Relaxed structures from a DFT study of the reaction Co* + NbF5(g) → [1 Nb in Co's place, with 3 F adsorbed]* + CoF2(g) at a top Co atom (originally bonded to 5 O) on bare CoO(100)

They can include metastable forms and reference structures, such as a clean host or a free molecule. Learned potentials proposed many of the starting structures, and made any amorphous part.

A slab (Co63F3NbO64, net moment 3 μB), relaxed in r2SCAN+rVV10 with the first 32 atoms held:
131
Lattice="11.9444 0 0 2.9861 11.9028 0 0 0 25" pbc="T T F"
Co 1.493 1.45 6.023
Co 4.479 1.45 6.024
Co 7.465 1.45 6.023
Co 10.451 1.45 6.024
O 2.986 2.96 6
O 5.972 2.96 6
O 8.958 2.96 6
O 11.944 2.96 6
Co 1.493 4.425 6.023
Co 4.479 4.425 6.024
Co 7.465 4.425 6.024
Co 10.452 4.425 6.024
O 2.986 5.935 6
O 5.972 5.935 6
O 8.958 5.935 6
O 11.944 5.935 6
Co 4.479 7.401 6.023
Co 7.465 7.401 6.024
Co 10.451 7.401 6.024
Co 13.438 7.401 6.024
O 2.986 8.911 6
O 5.972 8.911 6
O 8.958 8.911 6
O 11.944 8.911 6
Co 4.479 10.377 6.023
Co 7.465 10.377 6.024
Co 10.451 10.377 6.023
Co 13.438 10.377 6.024
O 2.986 11.887 6
O 5.972 11.887 6
O 8.958 11.887 6
O 11.944 11.887 6
Co 2.983 0.022 8.092
Co 5.971 0.019 8.092
Co 8.951 0.025 8.092
Co 11.938 0.029 8.093
O 1.482 1.522 8.108
O 4.472 1.512 8.106
O 7.464 1.515 8.115
O 10.447 1.522 8.118
Co 2.984 2.996 8.096
Co 5.973 3.001 8.092
Co 8.955 3.005 8.109
Co 11.944 3.009 8.1
O 1.516 4.514 8.136
O 4.462 4.496 8.105
O 7.484 4.49 8.139
O 10.449 4.501 8.128
Co 3.004 5.981 8.102
Co 5.983 5.973 8.091
Co 8.951 5.976 8.139
Co 11.947 5.975 8.105
O 13.461 7.439 8.142
O 4.462 7.463 8.108
O 7.48 7.464 8.143
O 10.444 7.452 8.128
Co 5.973 8.943 8.098
Co 8.952 8.941 8.111
Co 11.949 8.939 8.099
Co 2.989 8.96 8.088
O 7.462 10.438 8.114
O 10.452 10.428 8.115
O 13.43 10.443 8.101
O 4.478 10.451 8.104
O 5.942 5.975 10.138
O 2.961 0.036 10.194
O 5.963 0.02 10.18
O 8.95 0.019 10.192
O 11.925 0.038 10.204
Co 1.483 1.519 10.205
Co 4.469 1.506 10.209
Co 7.458 1.516 10.218
Co 10.434 1.526 10.223
O 2.993 3.011 10.186
O 5.95 2.984 10.185
O 8.953 3.019 10.219
O 11.958 2.996 10.206
Co 1.52 4.508 10.239
Co 4.506 4.511 10.213
Co 10.454 4.494 10.235
O 11.954 5.971 10.212
Co 4.513 7.469 10.22
Co 10.456 7.473 10.234
Co 13.483 7.463 10.238
O 8.956 8.941 10.217
O 11.972 8.941 10.195
O 2.987 8.983 10.168
O 5.94 8.967 10.185
Co 7.459 10.436 10.213
Co 10.441 10.435 10.213
Co 4.464 10.457 10.208
Co 13.422 10.458 10.195
Co 7.418 4.524 10.281
Co 7.426 7.424 10.304
O 8.951 5.984 10.363
O 3.046 5.99 10.478
Co 2.974 0.076 12.303
Co 5.952 0.068 12.291
Co 8.919 0.081 12.298
Co 11.905 0.096 12.303
O 1.443 1.544 12.343
O 4.458 1.529 12.308
O 7.447 1.485 12.303
O 10.428 1.541 12.323
Co 2.861 2.941 12.299
Co 5.923 2.992 12.273
Co 8.95 3.026 12.32
Co 11.942 3.043 12.296
O 7.394 4.315 12.346
O 4.255 4.38 12.276
O 10.541 4.461 12.326
O 1.562 4.599 12.312
Co 12.047 6.04 12.307
O 13.548 7.428 12.295
O 10.568 7.544 12.326
O 4.26 7.657 12.27
O 7.392 7.706 12.328
Co 8.94 9.023 12.318
Co 11.916 9.033 12.278
Co 2.883 9.128 12.268
Co 5.946 9.071 12.283
O 4.459 10.515 12.316
O 7.447 10.529 12.296
O 10.421 10.464 12.304
O 13.377 10.496 12.33
Co 9.281 6.003 12.446
Nb 3.327 6.026 12.664
Co 6.819 6.018 13.164
F 5.042 6.02 13.941
F 8.488 6.036 14.208
F 2.555 6.022 14.372

A slab (Co63F3NbO64, net moment 3 μB), relaxed in r2SCAN+rVV10 with the first 32 atoms held:
131
Lattice="11.9444 0 0 2.9861 11.9028 0 0 0 25" pbc="T T F"
Co 1.493 1.45 6.023
Co 4.479 1.45 6.024
Co 7.465 1.45 6.023
Co 10.451 1.45 6.024
O 2.986 2.96 6
O 5.972 2.96 6
O 8.958 2.96 6
O 11.944 2.96 6
Co 1.493 4.425 6.023
Co 4.479 4.425 6.024
Co 7.465 4.425 6.024
Co 10.452 4.425 6.024
O 2.986 5.935 6
O 5.972 5.935 6
O 8.958 5.935 6
O 11.944 5.935 6
Co 4.479 7.401 6.023
Co 7.465 7.401 6.024
Co 10.451 7.401 6.024
Co 13.438 7.401 6.024
O 2.986 8.911 6
O 5.972 8.911 6
O 8.958 8.911 6
O 11.944 8.911 6
Co 4.479 10.377 6.023
Co 7.465 10.377 6.024
Co 10.451 10.377 6.023
Co 13.438 10.377 6.024
O 2.986 11.887 6
O 5.972 11.887 6
O 8.958 11.887 6
O 11.944 11.887 6
Co 2.99 0.025 8.104
Co 5.971 0.024 8.104
Co 8.96 0.022 8.101
Co 11.947 0.022 8.104
O 1.497 1.514 8.127
O 4.48 1.512 8.123
O 7.462 1.516 8.125
O 10.449 1.513 8.121
Co 2.991 2.994 8.11
Co 5.971 3.001 8.106
Co 8.957 3.003 8.103
Co 11.939 2.995 8.101
O 1.483 4.474 8.099
O 4.49 4.472 8.112
O 7.467 4.488 8.124
O 10.447 4.491 8.121
Co 2.989 5.984 8.062
Co 5.973 5.975 8.097
Co 8.957 5.975 8.105
Co 11.933 5.978 8.107
O 4.496 7.478 8.106
O 7.472 7.468 8.118
O 10.441 7.472 8.124
O 13.412 7.475 8.098
Co 2.988 8.947 8.094
Co 5.972 8.948 8.106
Co 11.945 8.948 8.105
Co 8.961 8.95 8.102
O 4.486 10.45 8.116
O 7.468 10.438 8.128
O 10.455 10.442 8.128
O 13.437 10.445 8.117
Co 1.51 4.511 10.146
O 2.983 5.993 10.089
O 2.996 0.026 10.224
O 5.972 0.04 10.219
O 8.964 0.019 10.215
O 11.947 0.024 10.22
Co 1.497 1.527 10.237
Co 4.482 1.528 10.241
Co 7.469 1.515 10.222
Co 10.452 1.513 10.222
O 5.948 3.029 10.239
O 8.947 3.003 10.222
O 11.937 3.005 10.216
Co 4.433 4.526 10.21
Co 7.453 4.499 10.236
Co 10.454 4.499 10.236
O 5.98 5.985 10.191
O 8.955 5.976 10.227
O 11.924 5.999 10.232
Co 4.443 7.43 10.238
Co 13.478 7.425 10.207
Co 7.466 7.474 10.219
Co 10.468 7.465 10.243
O 5.962 8.941 10.226
O 11.981 8.931 10.23
O 2.996 8.966 10.178
O 8.969 8.951 10.219
Co 4.49 10.445 10.219
Co 7.467 10.442 10.233
Co 10.457 10.442 10.227
Co 13.446 10.432 10.228
O 3.004 2.985 10.264
O 1.51 4.545 12.121
O 4.351 4.775 12.25
Co 8.976 0.047 12.32
Co 11.949 0.047 12.317
Co 2.995 0.073 12.32
Co 5.981 0.069 12.326
O 1.475 1.515 12.348
Co 6.03 2.986 12.293
Co 8.966 3.003 12.316
Co 11.923 3.005 12.308
O 7.41 4.501 12.334
O 10.422 4.483 12.327
Co 8.936 6.011 12.302
Co 5.985 6.061 12.285
O 4.402 7.421 12.313
O 13.678 7.381 12.265
O 7.467 7.506 12.33
Co 3.047 9.005 12.272
Co 5.983 9 12.302
Co 8.961 9.006 12.315
Co 11.915 9.002 12.281
O 13.43 10.412 12.333
O 4.503 10.461 12.329
O 7.469 10.478 12.327
O 10.442 10.48 12.319
O 7.499 1.521 12.352
O 10.461 1.512 12.351
O 4.527 1.567 12.375
Co 2.983 2.972 12.424
Co 11.874 5.983 12.436
O 10.479 7.516 12.35
Nb 2.827 5.861 13.012
F 2.904 4.067 14.114
F 12.975 5.916 14.12
F 3.477 6.521 14.633

A slab (Co63F3NbO64, net moment 3 μB), relaxed in r2SCAN+rVV10 with the first 32 atoms held:
131
Lattice="11.9444 0 0 2.9861 11.9028 0 0 0 25" pbc="T T F"
Co 1.493 1.45 6.023
Co 4.479 1.45 6.024
Co 7.465 1.45 6.023
Co 10.451 1.45 6.024
O 2.986 2.96 6
O 5.972 2.96 6
O 8.958 2.96 6
O 11.944 2.96 6
Co 1.493 4.425 6.023
Co 4.479 4.425 6.024
Co 7.465 4.425 6.024
Co 10.452 4.425 6.024
O 2.986 5.935 6
O 5.972 5.935 6
O 8.958 5.935 6
O 11.944 5.935 6
Co 4.479 7.401 6.023
Co 7.465 7.401 6.024
Co 10.451 7.401 6.024
Co 13.438 7.401 6.024
O 2.986 8.911 6
O 5.972 8.911 6
O 8.958 8.911 6
O 11.944 8.911 6
Co 4.479 10.377 6.023
Co 7.465 10.377 6.024
Co 10.451 10.377 6.023
Co 13.438 10.377 6.024
O 2.986 11.887 6
O 5.972 11.887 6
O 8.958 11.887 6
O 11.944 11.887 6
Co 2.986 0.014 8.102
Co 5.975 0.003 8.113
Co 8.958 0.019 8.106
Co 11.941 0.021 8.084
O 1.495 1.525 8.097
O 4.489 1.504 8.11
O 7.461 1.512 8.116
O 10.441 1.532 8.101
Co 2.993 2.991 8.085
Co 5.976 2.992 8.094
Co 8.952 3.003 8.097
Co 11.939 3.001 8.091
O 1.498 4.5 8.107
O 4.481 4.492 8.11
O 7.468 4.492 8.117
O 10.444 4.5 8.115
Co 2.989 5.984 8.091
Co 5.978 5.976 8.096
Co 8.956 5.987 8.108
Co 11.939 5.981 8.096
O 4.492 7.452 8.118
O 7.461 7.475 8.136
O 10.455 7.478 8.136
O 13.425 7.455 8.119
Co 2.986 8.954 8.085
Co 5.964 8.951 8.129
Co 8.959 8.957 8.109
Co 11.954 8.954 8.129
O 4.495 10.441 8.116
O 7.458 10.426 8.138
O 10.462 10.429 8.139
O 13.421 10.444 8.117
O 11.936 0.077 10.139
O 2.986 8.917 10.117
O 2.984 0.031 10.197
O 8.957 0.051 10.204
Co 1.498 1.508 10.19
Co 4.489 1.481 10.206
Co 7.467 1.5 10.219
Co 10.431 1.53 10.201
O 2.993 2.989 10.171
O 5.979 2.982 10.212
O 8.952 3.031 10.213
O 11.936 3.017 10.196
Co 1.496 4.474 10.181
Co 4.488 4.462 10.197
Co 7.464 4.493 10.22
Co 10.446 4.508 10.216
O 5.961 5.953 10.198
O 8.955 5.987 10.227
O 11.961 5.976 10.197
Co 4.45 7.494 10.234
Co 7.451 7.49 10.248
Co 10.467 7.502 10.245
Co 13.473 7.503 10.234
O 8.959 8.955 10.223
Co 4.427 10.41 10.237
Co 13.484 10.421 10.243
O 8.962 11.902 10.22
O 2.996 5.942 10.305
O 5.925 8.941 10.322
O 11.995 8.959 10.325
Co 7.429 10.421 10.265
Co 10.489 10.432 10.268
O 4.426 10.658 12.23
O 13.475 10.689 12.243
Co 2.992 0.039 12.319
Co 5.982 0.019 12.326
Co 8.951 0.098 12.331
Co 11.929 0.245 12.25
O 4.504 1.475 12.346
O 1.486 1.593 12.332
O 10.433 1.649 12.341
Co 3.015 2.885 12.283
Co 5.98 2.961 12.299
Co 8.94 3.026 12.317
Co 11.939 3.057 12.283
O 1.603 4.445 12.258
O 4.394 4.406 12.286
O 7.468 4.482 12.344
O 10.447 4.549 12.336
Co 6.137 5.951 12.276
Co 11.79 6.005 12.27
Co 8.966 6.052 12.302
O 4.501 7.12 12.287
O 13.446 7.149 12.292
Co 8.957 9.012 12.313
O 7.436 10.437 12.346
O 7.462 1.532 12.351
O 7.468 7.496 12.352
O 10.459 7.539 12.351
O 10.476 10.474 12.351
Nb 2.987 5.98 12.505
Co 5.874 8.976 12.504
Co 12.031 9.015 12.51
Co 2.981 9.708 13.249
F 4.606 8.991 14.079
F 13.293 9.014 14.085
F 2.99 5.814 14.37

A slab (Co63F3NbO64, net moment 3 μB), relaxed in r2SCAN+rVV10 with the first 32 atoms held:
131
Lattice="11.9444 0 0 2.9861 11.9028 0 0 0 25" pbc="T T F"
Co 1.493 1.45 6.023
Co 4.479 1.45 6.024
Co 7.465 1.45 6.023
Co 10.451 1.45 6.024
O 2.986 2.96 6
O 5.972 2.96 6
O 8.958 2.96 6
O 11.944 2.96 6
Co 1.493 4.425 6.023
Co 4.479 4.425 6.024
Co 7.465 4.425 6.024
Co 10.452 4.425 6.024
O 2.986 5.935 6
O 5.972 5.935 6
O 8.958 5.935 6
O 11.944 5.935 6
Co 4.479 7.401 6.023
Co 7.465 7.401 6.024
Co 10.451 7.401 6.024
Co 13.438 7.401 6.024
O 2.986 8.911 6
O 5.972 8.911 6
O 8.958 8.911 6
O 11.944 8.911 6
Co 4.479 10.377 6.023
Co 7.465 10.377 6.024
Co 10.451 10.377 6.023
Co 13.438 10.377 6.024
O 2.986 11.887 6
O 5.972 11.887 6
O 8.958 11.887 6
O 11.944 11.887 6
Co 2.988 0.021 8.104
Co 5.968 0.02 8.104
Co 8.958 0.03 8.097
Co 11.948 0.022 8.102
O 1.493 1.518 8.119
O 4.477 1.518 8.121
O 7.46 1.519 8.127
O 10.447 1.515 8.124
Co 2.988 2.995 8.104
Co 5.972 3.004 8.103
Co 8.947 3.003 8.115
Co 11.942 2.993 8.092
O 1.503 4.495 8.114
O 4.459 4.484 8.11
O 7.474 4.486 8.143
O 10.45 4.482 8.115
Co 3.002 5.977 8.099
Co 5.972 5.97 8.083
Co 8.952 5.97 8.12
Co 11.941 5.97 8.087
O 13.453 7.448 8.124
O 4.467 7.478 8.113
O 7.465 7.475 8.123
O 10.451 7.458 8.106
Co 5.972 8.948 8.122
Co 2.994 8.959 8.096
Co 8.958 8.955 8.094
Co 11.948 8.951 8.087
O 4.487 10.447 8.126
O 7.454 10.444 8.128
O 10.462 10.448 8.104
O 13.441 10.443 8.108
O 5.93 5.973 10.118
O 2.98 0.044 10.216
O 5.97 0.038 10.201
O 8.96 0.03 10.207
O 11.941 0.018 10.215
Co 1.495 1.503 10.22
Co 4.476 1.512 10.227
Co 7.454 1.533 10.236
Co 10.435 1.52 10.229
O 2.986 3.04 10.229
O 5.93 3.009 10.229
O 8.933 3.025 10.241
O 11.951 2.973 10.2
Co 1.485 4.478 10.19
Co 4.514 4.524 10.247
Co 10.448 4.479 10.212
O 11.951 5.964 10.177
Co 7.466 7.429 10.225
Co 4.533 7.464 10.239
Co 10.457 7.487 10.195
Co 13.446 7.478 10.193
O 2.986 8.947 10.196
O 8.999 8.983 10.163
O 11.973 8.96 10.184
Co 4.495 10.429 10.243
Co 10.457 10.461 10.208
Co 13.439 10.457 10.206
Co 7.41 4.548 10.298
O 3.002 5.964 10.349
O 8.986 5.968 10.261
O 5.956 8.947 10.276
Co 7.461 10.416 10.25
O 7.647 7.62 12.175
Co 2.992 0.024 12.326
Co 5.966 0.084 12.31
Co 8.936 0.105 12.312
Co 11.935 0.08 12.309
O 1.469 1.531 12.345
O 4.483 1.542 12.341
O 10.433 1.539 12.329
O 7.451 1.552 12.332
Co 2.96 2.898 12.308
Co 11.913 3.025 12.286
Co 5.956 3.064 12.32
Co 8.923 3.08 12.344
O 10.496 4.467 12.313
O 1.491 4.584 12.274
Co 11.899 6.031 12.272
O 13.445 7.387 12.274
O 4.184 7.484 12.304
O 10.555 7.565 12.276
Co 11.937 9.042 12.263
Co 2.95 9.11 12.284
Co 9.014 9.051 12.298
O 4.486 10.465 12.335
O 7.475 10.506 12.32
O 10.464 10.512 12.32
O 13.419 10.472 12.332
O 4.275 4.473 12.427
O 7.371 4.465 12.397
Co 9.182 6.05 12.381
Nb 3.064 5.973 12.513
Co 5.999 8.918 12.485
Co 6.896 6.202 13.343
F 5.997 7.734 14.123
F 8.618 6.019 14.261
F 2.841 5.997 14.377

A molecule (CoF2, net moment 3 μB), relaxed in r2SCAN+rVV10:
3
CoF2
Co -0.003 -0.001 -0.004
F 1.351 0.3 -1.007
F -1.348 -0.299 1.012
